Relaxed structures: P2/c LuTaO4(010) on P63/mmc WSe2(0001)

3 cells of LuTaO4(010) on 8 of WSe2(0001), with [101] along [11-20]; the film is strained by +1.1% and −4.1% in the plane and +0.4% along its normal. The learned potential PET-MAD placed the film on the substrate, for up to three pairs of terminations. DFT then relaxed up to 6 Å on each side of the interface, with the rest of the substrate held and the rest of the film rigid, and the same atoms of each slab alone.

The interface (24 Lu, 96 O, 64 Se, 24 Ta and 32 W atoms), relaxed in r2SCAN+rVV10:
240
Lattice="-6.5986 0 0 3.2993 -11.4292 0 0 0 60.48" pbc="T T F"
Se -1.643 -10.484 6.729
Se 1.656 -10.484 6.729
Se -3.293 -7.626 6.729
Se 0.006 -7.626 6.729
Se -4.942 -4.769 6.729
Se -1.643 -4.769 6.729
Se -3.293 -1.912 6.729
Se 0.006 -1.912 6.729
W -3.296 -9.531 8.393
W 0.004 -9.531 8.393
W -1.646 -6.674 8.393
W 1.653 -6.674 8.393
W -3.296 -3.817 8.393
W 0.004 -3.817 8.393
W -4.945 -0.959 8.393
W -1.646 -0.959 8.393
Se -1.646 -10.484 10.053
Se 1.654 -10.484 10.053
Se -3.296 -7.627 10.053
Se 0.004 -7.627 10.053
Se -4.945 -4.769 10.053
Se -1.646 -4.769 10.053
Se -3.296 -1.912 10.053
Se 0.004 -1.912 10.053
Se -3.299 -9.524 13.369
Se 0 -9.524 13.369
Se -1.65 -6.667 13.369
Se 1.65 -6.667 13.369
Se -3.299 -3.81 13.369
Se 0 -3.81 13.369
Se -4.949 -0.952 13.369
Se -1.65 -0.952 13.369
W -1.65 -10.477 15.036
W 1.65 -10.477 15.036
W -3.299 -7.619 15.036
W 0 -7.619 15.036
W -4.949 -4.762 15.036
W -1.65 -4.762 15.036
W -3.299 -1.905 15.036
W 0 -1.905 15.036
Se -3.299 -9.524 16.702
Se 0 -9.524 16.702
Se -1.65 -6.667 16.702
Se 1.65 -6.667 16.702
Se -3.299 -3.81 16.702
Se 0 -3.81 16.702
Se -4.949 -0.952 16.702
Se -1.65 -0.952 16.702
Se -1.65 -10.477 19.911
Se 1.65 -10.477 19.911
Se -3.299 -7.619 19.911
Se 0 -7.619 19.911
Se -4.949 -4.762 19.911
Se -1.65 -4.762 19.911
Se -3.299 -1.905 19.911
Se 0 -1.905 19.911
W -3.299 -9.524 21.577
W 0 -9.524 21.577
W -1.65 -6.667 21.577
W 1.65 -6.667 21.577
W -3.299 -3.81 21.577
W 0 -3.81 21.577
W -4.949 -0.952 21.577
W -1.65 -0.952 21.577
Se -1.65 -10.477 23.244
Se 1.65 -10.477 23.244
Se -3.299 -7.619 23.244
Se 0 -7.619 23.244
Se -4.949 -4.762 23.244
Se -1.65 -4.762 23.244
Se -3.299 -1.905 23.244
Se 0 -1.905 23.244
Se -3.286 -9.547 26.503
Se 0.013 -9.55 26.498
Se -1.633 -6.67 26.487
Se 1.671 -6.67 26.485
Se -3.285 -3.809 26.515
Se 0.013 -3.809 26.513
Se -4.934 -0.969 26.527
Se -1.634 -0.97 26.527
W 0.02 -7.633 28.143
W -1.636 -10.486 28.18
W 1.661 -10.486 28.178
W -3.281 -7.631 28.15
W -4.936 -4.773 28.169
W -1.634 -4.772 28.171
W -3.283 -1.915 28.196
W 0.016 -1.917 28.197
Se -3.289 -9.523 29.838
Se 0.011 -9.519 29.832
Se -1.623 -6.689 29.809
Se 1.669 -6.689 29.806
Se -3.289 -3.835 29.85
Se 0.013 -3.836 29.848
Se -4.932 -0.952 29.859
Se -1.632 -0.951 29.859
O -1.749 -10.281 32.841
O 1.153 -10.257 32.845
O -1.758 -2.671 32.845
O -5.452 -2.643 32.847
O -2.173 -6.416 32.873
O 1.516 -6.448 32.878
Lu -3.598 -10.263 33.851
Lu -0.328 -6.449 33.884
Lu -3.605 -2.651 33.857
Ta -0.3 -10.266 33.961
Ta -3.625 -6.45 33.986
Ta -0.307 -2.646 33.963
O -0.309 -8.428 34.721
O -3.614 -8.294 34.722
O -3.611 -4.613 34.739
O -0.313 -4.479 34.733
O -0.309 -0.806 34.709
O -3.606 -0.675 34.712
O 1.306 -10.336 35.528
O -1.925 -10.196 35.525
O -2 -6.529 35.543
O 1.37 -6.38 35.548
O -5.294 -2.713 35.531
O -1.924 -2.572 35.527
Ta -1.961 -8.366 36.224
Ta -5.262 -4.543 36.232
Ta -1.96 -0.74 36.217
Lu 1.338 -8.362 36.556
Lu -1.962 -4.546 36.56
Lu -5.259 -0.739 36.551
O -3.336 -8.696 37.426
O -0.588 -8.029 37.426
O -0.037 -4.88 37.432
O -3.886 -4.212 37.434
O -3.334 -1.071 37.42
O -0.586 -0.406 37.42
O -1.679 -10.567 38.232
O 1.057 -9.957 38.235
O 1.621 -6.757 38.232
O -2.243 -6.147 38.235
O -1.679 -2.947 38.232
O -5.542 -2.338 38.235
Lu -3.611 -10.267 39.12
Lu -0.311 -6.457 39.12
Lu -3.611 -2.647 39.12
Ta -0.311 -10.264 39.462
Ta -3.61 -6.454 39.462
Ta -0.311 -2.645 39.462
O -0.309 -8.443 40.203
O -3.608 -8.277 40.198
O -3.608 -4.633 40.203
O -0.309 -4.468 40.198
O -0.309 -0.823 40.203
O -3.608 -0.658 40.198
O 1.34 -10.348 40.889
O -1.959 -10.182 40.889
O -1.959 -6.538 40.889
O 1.34 -6.372 40.889
O -5.258 -2.728 40.889
O -1.959 -2.563 40.889
Ta -1.962 -8.361 41.627
Ta -5.261 -4.551 41.627
Ta -1.962 -0.741 41.627
Lu 1.337 -8.359 41.97
Lu -1.963 -4.549 41.97
Lu -5.262 -0.74 41.97
O -3.331 -8.666 42.853
O -0.594 -8.053 42.855
O -0.031 -4.856 42.853
O -3.894 -4.243 42.855
O -3.331 -1.046 42.853
O -0.595 -0.434 42.855
O -1.679 -10.567 43.628
O 1.057 -9.957 43.63
O 1.621 -6.757 43.628
O -2.243 -6.147 43.63
O -1.679 -2.947 43.628
O -5.542 -2.338 43.63
Lu -3.611 -10.267 44.515
Lu -0.311 -6.457 44.515
Lu -3.611 -2.647 44.515
Ta -0.311 -10.264 44.857
Ta -3.61 -6.454 44.857
Ta -0.311 -2.645 44.857
O -0.309 -8.443 45.598
O -3.608 -8.277 45.593
O -3.608 -4.633 45.598
O -0.309 -4.468 45.593
O -0.309 -0.823 45.598
O -3.608 -0.658 45.593
O 1.34 -10.348 46.284
O -1.959 -10.182 46.284
O -1.959 -6.538 46.284
O 1.34 -6.372 46.284
O -5.258 -2.728 46.284
O -1.959 -2.563 46.284
Ta -1.962 -8.361 47.023
Ta -5.261 -4.551 47.023
Ta -1.962 -0.741 47.023
Lu 1.337 -8.359 47.365
Lu -1.963 -4.549 47.365
Lu -5.262 -0.74 47.365
O -3.331 -8.666 48.249
O -0.031 -4.856 48.249
O -3.331 -1.046 48.249
O -0.594 -8.053 48.251
O -3.894 -4.243 48.251
O -0.595 -0.434 48.251
O -1.673 -10.59 49.087
O 1.048 -9.938 49.087
O 1.626 -6.78 49.087
O -2.251 -6.128 49.087
O -1.673 -2.971 49.087
O -5.551 -2.319 49.087
Lu -3.612 -10.265 49.952
Lu -0.313 -6.455 49.952
Lu -3.612 -2.646 49.952
Ta -0.312 -10.264 50.303
Ta -3.611 -6.454 50.303
Ta -0.312 -2.645 50.303
O -0.355 -8.437 50.99
O -3.571 -8.283 50.99
O -3.654 -4.627 50.99
O -0.272 -4.473 50.99
O -0.355 -0.817 50.99
O -3.571 -0.664 50.99
O 1.329 -10.34 51.811
O -1.958 -10.19 51.813
O -1.97 -6.53 51.811
O 1.341 -6.38 51.813
O -5.269 -2.72 51.811
O -1.958 -2.57 51.813
Ta -1.966 -8.36 52.568
Ta -5.265 -4.551 52.568
Ta -1.966 -0.741 52.568
Lu 1.332 -8.359 52.684
Lu -1.967 -4.55 52.684
Lu -5.267 -0.74 52.684
O -3.406 -8.385 53.702
O -0.526 -8.333 53.701
O -0.107 -4.575 53.702
O -3.826 -4.524 53.701
O -3.406 -0.765 53.702
O -0.526 -0.714 53.701

The strained slab of P2/c LuTaO4(010) alone (24 Lu, 96 O and 24 Ta atoms), relaxed in r2SCAN+rVV10:
144
Lattice="-6.5986 0 0 3.2993 -11.4292 0 0 0 34.56" pbc="T T F"
O -1.771 -10.283 6.885
O 1.141 -10.256 6.885
O 1.529 -6.473 6.885
O -2.158 -6.446 6.885
O -1.771 -2.663 6.885
O -5.457 -2.636 6.885
Lu -3.614 -10.269 7.907
Lu -0.315 -6.46 7.907
Lu -3.614 -2.65 7.907
Ta -0.315 -10.269 7.997
Ta -3.614 -6.46 7.997
Ta -0.315 -2.65 7.997
O -0.315 -8.434 8.756
O -3.613 -8.295 8.756
O -3.614 -4.624 8.756
O -0.314 -4.486 8.756
O -0.315 -0.814 8.756
O -3.613 -0.676 8.756
O 1.3 -10.34 9.568
O -1.93 -10.198 9.567
O -1.999 -6.531 9.568
O 1.369 -6.389 9.567
O -5.298 -2.721 9.568
O -1.93 -2.579 9.567
Ta -1.964 -8.365 10.258
Ta -5.264 -4.555 10.258
Ta -1.964 -0.745 10.258
Lu 1.335 -8.364 10.592
Lu -1.964 -4.554 10.592
Lu -5.264 -0.745 10.592
O -3.338 -8.698 11.46
O -0.591 -8.03 11.46
O -0.039 -4.888 11.46
O -3.89 -4.22 11.46
O -3.338 -1.078 11.46
O -0.591 -0.41 11.46
O -1.682 -10.572 12.27
O 1.053 -9.963 12.273
O 1.617 -6.762 12.27
O -2.246 -6.153 12.273
O -1.682 -2.953 12.27
O -5.545 -2.343 12.273
Lu -3.614 -10.272 13.158
Lu -0.315 -6.463 13.158
Lu -3.614 -2.653 13.158
Ta -0.314 -10.27 13.499
Ta -3.614 -6.46 13.499
Ta -0.314 -2.65 13.499
O -0.312 -8.448 14.24
O -3.611 -8.283 14.236
O -3.611 -4.638 14.24
O -0.312 -4.473 14.236
O -0.312 -0.829 14.24
O -3.611 -0.663 14.236
O 1.337 -10.353 14.926
O -1.962 -10.188 14.926
O -1.963 -6.543 14.926
O 1.337 -6.378 14.926
O -5.262 -2.733 14.926
O -1.962 -2.568 14.926
Ta -1.965 -8.366 15.665
Ta -5.265 -4.556 15.665
Ta -1.965 -0.746 15.665
Lu 1.333 -8.364 16.007
Lu -1.966 -4.555 16.007
Lu -5.265 -0.745 16.007
O -3.334 -8.671 16.891
O -0.598 -8.059 16.893
O -0.035 -4.862 16.891
O -3.897 -4.249 16.893
O -3.334 -1.052 16.891
O -0.598 -0.439 16.893
O -1.682 -10.572 17.665
O 1.053 -9.963 17.668
O 1.617 -6.762 17.665
O -2.246 -6.153 17.668
O -1.682 -2.953 17.665
O -5.545 -2.343 17.668
Lu -3.614 -10.272 18.553
Lu -0.315 -6.463 18.553
Lu -3.614 -2.653 18.553
Ta -0.314 -10.27 18.894
Ta -3.614 -6.46 18.894
Ta -0.314 -2.65 18.894
O -0.312 -8.448 19.635
O -3.611 -8.283 19.631
O -3.611 -4.638 19.635
O -0.312 -4.473 19.631
O -0.312 -0.829 19.635
O -3.611 -0.663 19.631
O 1.337 -10.353 20.321
O -1.962 -10.188 20.321
O -1.963 -6.543 20.321
O 1.337 -6.378 20.321
O -5.262 -2.733 20.321
O -1.962 -2.568 20.321
Ta -1.965 -8.366 21.06
Ta -5.265 -4.556 21.06
Ta -1.965 -0.746 21.06
Lu 1.333 -8.364 21.402
Lu -1.966 -4.555 21.402
Lu -5.265 -0.745 21.402
O -3.334 -8.671 22.286
O -0.598 -8.059 22.288
O -0.035 -4.862 22.286
O -3.897 -4.249 22.288
O -3.334 -1.052 22.286
O -0.598 -0.439 22.288
O -1.677 -10.596 23.124
O 1.045 -9.944 23.124
O 1.623 -6.786 23.124
O -2.255 -6.134 23.124
O -1.677 -2.976 23.124
O -5.554 -2.324 23.124
Lu -3.616 -10.271 23.989
Lu -0.317 -6.461 23.989
Lu -3.616 -2.651 23.989
Ta -0.316 -10.27 24.34
Ta -3.615 -6.46 24.34
Ta -0.316 -2.65 24.34
O -0.358 -8.442 25.028
O -3.574 -8.289 25.028
O -3.657 -4.632 25.028
O -0.275 -4.479 25.028
O -0.358 -0.823 25.028
O -3.574 -0.669 25.028
O 1.326 -10.345 25.849
O -1.974 -6.535 25.849
O -5.273 -2.726 25.849
O -1.962 -10.195 25.851
O 1.338 -6.385 25.851
O -1.962 -2.575 25.851
Ta -1.969 -8.366 26.606
Ta -5.269 -4.556 26.606
Ta -1.969 -0.746 26.606
Lu 1.329 -8.365 26.721
Lu -1.971 -4.555 26.721
Lu -5.27 -0.745 26.721
O -3.409 -8.39 27.739
O -0.53 -8.339 27.739
O -0.11 -4.58 27.739
O -3.829 -4.529 27.739
O -3.409 -0.771 27.739
O -0.53 -0.719 27.739
